Relaxed point defects in K2NbTaO6 (P4mm)

Each is one defect in a periodic cell, named by the atoms that it adds and removes. Nearby atoms may have rearranged, and its site needn't be the most stable one. Unless it was free, the lattice is the bulk crystal's, which may come from another functional.

Nb in place of one O atom (K16Nb9O47Ta8, charge +4, atomic moments summing to 0.9 μB), loosely relaxed in r2SCAN:
80
Lattice="-11.2659 0 0 0 -11.2659 0 -5.6329 -5.6329 8.0878" pbc="T T T"
K -2.796 -11.215 0.041
K -0.031 -8.449 0.003
O -2.784 -2.866 0.011
K -8.437 -0.031 0.023
Ta -8.416 -8.259 1.769
O -9.834 -6.965 1.923
O -4.212 -6.995 1.938
O -1.438 -7.024 1.938
O -7.042 -4.269 1.883
O -9.893 -4.201 1.88
O -7.004 -1.456 1.895
O -4.181 -1.363 1.915
O -9.808 -12.642 1.995
Nb -11.217 -11.315 1.984
O -1.478 -9.856 2.01
O -4.35 -9.777 1.96
O -7.013 -7.041 1.973
O -1.427 -4.171 2.011
O -4.222 -4.148 1.995
Ta -8.426 -2.957 1.981
O -12.664 -12.642 2.051
Nb -5.566 -11.354 2.08
O -9.969 -9.672 2.066
Ta -2.821 -8.492 2.053
Nb -11.301 -5.631 2.078
Nb -5.524 -5.606 2.078
Ta -2.761 -2.826 2.07
O -7.462 -9.827 2.514
O -8.434 -3.051 3.936
O -2.865 -14.036 4.007
K -8.015 -12.024 4.025
O -5.556 -11.352 3.985
K -14.048 -11.225 4.026
O -10.981 -11.054 3.98
Nb -9.11 -9.845 3.963
K -5.629 -8.43 4.018
O -2.874 -8.411 3.982
K -11.503 -8.269 4.028
K -14.067 -5.661 4.033
K -8.446 -5.663 4.029
O -11.269 -5.604 3.963
O -5.628 -5.605 3.995
K -5.624 -2.877 4.035
K -11.177 -2.813 4.02
O -7.488 -9.796 5.434
O -12.655 -12.651 5.949
O -9.974 -9.657 5.875
O -9.898 -15.455 6.035
O -4.226 -15.421 6.002
Ta -14.009 -14.091 5.972
O -9.791 -12.633 5.978
O -12.739 -9.857 5.979
O -4.338 -9.776 5.983
O -12.707 -7.012 6.021
O -9.845 -6.97 6.04
O -7.03 -7.045 6.015
O -4.222 -6.997 6.037
O -12.686 -4.182 5.954
Ta -8.435 -14.193 6.148
O -6.993 -12.746 6.083
O -15.437 -12.628 6.098
Nb -5.557 -11.356 6.107
Nb -11.215 -11.299 6.108
Ta -14.085 -8.496 6.076
Nb -5.528 -5.602 6.085
O -7.063 -4.264 6.064
Ta -8.428 -8.271 6.241
Nb -11.301 -5.631 6.155
O -14.033 -14.183 7.985
O -8.478 -14.11 8.046
K -8.434 -11.29 8.041
K -14.053 -11.214 8.01
O -11.211 -11.224 7.987
O -5.743 -11.145 7.971
O -14.106 -8.46 8.004
O -16.864 -16.859 8.072
O -11.353 -16.802 8.058
K -11.213 -14.049 8.053
K -11.292 -8.46 8.056
K -16.847 -8.432 8.081

Nb in place of one O atom (K16Nb9O47Ta8, charge +6, atomic moments summing to 0.8 μB), loosely relaxed in r2SCAN:
80
Lattice="-11.2659 0 0 0 -11.2659 0 -5.6329 -5.6329 8.0878" pbc="T T T"
K -2.802 -11.188 0.009
K -0.056 -8.456 0.003
O -2.764 -2.885 0.034
K -8.424 -0.058 0.005
Ta -8.433 -8.255 1.694
Nb -11.292 -11.346 1.896
O -4.353 -9.775 1.939
O -4.223 -6.995 1.937
O -1.433 -7.023 1.937
O -7.035 -4.256 1.9
O -9.884 -4.185 1.893
O -6.966 -1.434 1.881
O -4.12 -1.382 1.9
O -12.64 -12.671 2.044
O -9.78 -12.577 2.008
O -1.485 -9.878 2.018
Ta -2.83 -8.487 2.049
O -7.018 -7.066 1.966
O -9.803 -6.973 1.965
O -4.211 -4.167 2.012
O -1.409 -4.185 2.006
Ta -8.434 -2.931 1.99
Nb -5.485 -11.401 2.064
Nb -11.296 -5.63 2.08
Nb -5.549 -5.62 2.058
Ta -2.767 -2.887 2.077
O -10.041 -9.549 2.215
O -7.642 -9.73 2.668
O -8.428 -3.023 3.94
O -2.84 -14.033 4.002
K -7.896 -12.014 4.02
O -5.507 -11.341 3.978
K -14.029 -11.224 4.028
O -10.956 -11.105 3.996
Nb -9.299 -9.966 3.997
K -5.64 -8.465 4.016
O -2.898 -8.415 3.978
K -11.583 -8.222 4.031
K -14.066 -5.69 4.025
O -11.259 -5.598 3.96
K -8.444 -5.633 4.022
O -5.637 -5.622 4.001
K -5.628 -2.891 4.026
K -11.155 -2.802 4.017
O -7.645 -9.721 5.341
O -10.039 -9.569 5.795
Ta -14.018 -14.141 5.93
O -12.67 -4.194 5.944
O -9.887 -15.442 6.031
O -4.211 -15.433 5.996
O -12.638 -12.678 5.97
O -9.763 -12.573 5.977
O -12.744 -9.874 5.983
O -4.34 -9.776 5.991
O -7.026 -7.054 6.036
O -12.707 -7.007 6.032
O -9.821 -6.971 5.989
O -4.234 -6.997 6.048
Nb -5.547 -5.609 6.016
Ta -8.436 -14.175 6.138
O -15.38 -12.653 6.12
O -6.955 -12.734 6.089
Nb -5.488 -11.398 6.122
Nb -11.283 -11.331 6.139
Ta -14.096 -8.49 6.081
Nb -11.299 -5.625 6.149
O -7.05 -4.256 6.063
Ta -8.44 -8.245 6.306
O -11.319 -16.815 8.049
O -13.986 -14.201 7.972
K -11.187 -14.065 8.041
O -8.469 -14.096 8.039
K -8.412 -11.311 8.043
K -14.06 -11.183 8.032
O -11.208 -11.213 8.007
O -5.7 -11.165 7.981
O -14.101 -8.455 8.008
O -16.847 -16.836 8.079
K -16.834 -8.452 8.073
K -11.31 -8.461 8.051

Nb in place of one K atom (K15Nb9O48Ta8, charge +4), loosely relaxed in r2SCAN:
80
Lattice="-11.2659 0 0 0 -11.2659 0 -5.6329 -5.6329 8.0878" pbc="T T T"
O -2.798 -8.427 0.001
Nb -8.235 -11.491 0.844
O -9.569 -10.138 1.614
O -7.151 -10.035 1.878
O -4.214 -9.845 1.872
O -9.855 -4.209 1.875
O -7.04 -4.175 1.897
O -4.246 -1.423 1.886
O -9.67 -1.319 1.876
O -12.61 -9.811 1.961
Ta -8.441 -8.373 2.046
O -9.89 -7.137 1.957
O -7.032 -7.116 1.969
O -4.217 -7.059 1.996
O -1.425 -7.033 2.019
O -4.206 -4.231 1.955
O -1.4 -4.221 1.994
O -12.626 -1.431 1.968
O -7.182 -12.557 2.099
Nb -11.368 -11.275 2.069
Ta -2.797 -8.393 2.065
Nb -11.304 -5.653 2.093
Nb -5.585 -5.645 2.08
Ta -2.807 -2.877 2.052
Nb -5.443 -11.246 2.155
Ta -8.47 -2.984 2.159
O -11.203 -11.214 3.938
O -8.499 -8.512 3.938
O -5.693 -5.589 3.946
O -2.854 -2.766 3.94
O -5.571 -11.206 3.989
O -2.851 -8.509 3.98
O -11.195 -5.593 3.983
K -2.849 -5.593 4.042
O -8.511 -2.882 4.007
K -11.272 -14.068 4.085
K -5.634 -14.079 4.085
K -14.042 -11.26 4.12
K -11.243 -8.468 4.08
K -5.653 -8.444 4.081
K -8.454 -5.677 4.117
K -8.449 -11.265 4.192
O -12.698 -7.017 5.767
O -4.254 -7.018 5.904
O -12.696 -4.179 5.914
O -9.862 -12.673 6.04
O -7.059 -12.672 6.015
O -12.697 -12.635 5.974
O -4.225 -12.644 6.027
O -9.88 -9.822 6.031
O -7.056 -9.839 6.036
Ta -14.055 -8.409 6.046
O -7.09 -7.035 5.976
O -7.081 -4.208 6.036
O -4.249 -4.182 5.989
Ta -14.053 -14.113 6.103
O -15.477 -9.785 6.137
O -12.718 -9.787 6.123
Ta -8.413 -8.474 6.139
O -9.91 -7.01 6.134
Nb -11.313 -5.67 6.082
Nb -5.585 -5.651 6.126
O -9.906 -15.487 6.152
Ta -8.432 -14.122 6.181
Nb -11.229 -11.296 6.159
Nb -5.602 -11.295 6.196
O -14.038 -14.106 8.007
K -5.604 -14.107 8.046
O -13.985 -7.825 8.021
K -8.404 -5.656 8.04
O -5.607 -5.678 8.019
K -11.287 -14.089 8.059
K -14.062 -11.299 8.054
O -11.281 -11.282 8.056
K -8.445 -11.267 8.065
O -5.653 -11.278 8.082
K -11.254 -8.471 8.063
O -8.427 -8.444 8.053
K -5.618 -8.434 8.059
O -11.915 -5.739 8.054

Nb in place of one K atom (K15Nb9O48Ta8, charge +3, atomic moments summing to 0.9 μB), loosely relaxed in r2SCAN:
80
Lattice="-11.2659 0 0 0 -11.2659 0 -5.6329 -5.6329 8.0878" pbc="T T T"
Nb -8.304 -11.418 0.798
O -9.652 -10.054 1.708
O -9.695 -12.573 1.901
O -7.157 -10.008 1.902
O -4.227 -9.845 1.88
O -9.855 -4.197 1.882
O -7.048 -4.196 1.906
O -4.226 -1.414 1.898
O -7.132 -12.601 2.014
O -1.362 -9.822 1.953
O -9.878 -7.115 1.952
O -7.03 -7.116 1.96
O -4.217 -7.055 1.993
O -1.422 -7.036 2.003
O -4.209 -4.227 1.959
O -1.404 -4.222 1.99
O -12.625 -1.433 1.958
Nb -11.348 -11.27 2.087
Nb -5.487 -11.264 2.136
Ta -8.446 -8.381 2.066
Ta -2.804 -8.406 2.067
Nb -11.295 -5.646 2.097
Nb -5.591 -5.644 2.081
Ta -8.453 -2.946 2.128
Ta -2.806 -2.865 2.053
O -2.846 -2.766 3.945
O -11.238 -11.217 3.961
O -5.589 -11.222 3.986
O -8.496 -8.481 3.962
O -2.842 -8.505 3.972
O -11.204 -5.602 3.98
O -5.69 -5.596 3.953
K -2.835 -5.608 4.041
O -8.491 -2.863 3.998
K -11.26 -14.075 4.076
K -5.636 -14.081 4.074
K -14.06 -11.259 4.113
K -8.443 -11.271 4.142
K -11.252 -8.459 4.079
K -5.646 -8.452 4.074
K -8.454 -5.659 4.109
O -12.692 -7.027 5.803
O -4.248 -7.029 5.897
O -12.686 -4.181 5.905
O -9.862 -12.671 6.033
O -7.06 -12.671 6.01
O -4.222 -12.655 6.032
O -12.701 -12.645 5.989
O -9.877 -9.823 6.027
O -7.058 -9.837 6.03
O -7.082 -7.03 5.993
O -7.072 -4.211 6.044
O -4.248 -4.182 5.964
O -9.897 -15.486 6.129
Ta -14.053 -14.125 6.102
O -15.479 -9.795 6.116
O -12.717 -9.797 6.116
Ta -8.417 -8.469 6.135
Ta -14.058 -8.415 6.088
O -9.901 -7.011 6.13
Nb -11.313 -5.669 6.121
Nb -5.574 -5.656 6.125
Ta -8.43 -14.123 6.164
Nb -11.234 -11.295 6.158
Nb -5.604 -11.298 6.184
O -14.04 -14.161 8.011
O -14.026 -7.937 8.035
O -16.812 -5.675 8.024
K -8.402 -5.65 8.047
K -16.872 -14.104 8.055
K -11.281 -14.09 8.065
O -8.436 -14.059 8.073
K -14.067 -11.303 8.062
O -11.276 -11.279 8.057
K -8.442 -11.27 8.068
O -5.654 -11.274 8.069
K -11.261 -8.466 8.075
O -8.432 -8.447 8.053
K -5.617 -8.441 8.064
O -11.813 -5.695 8.064
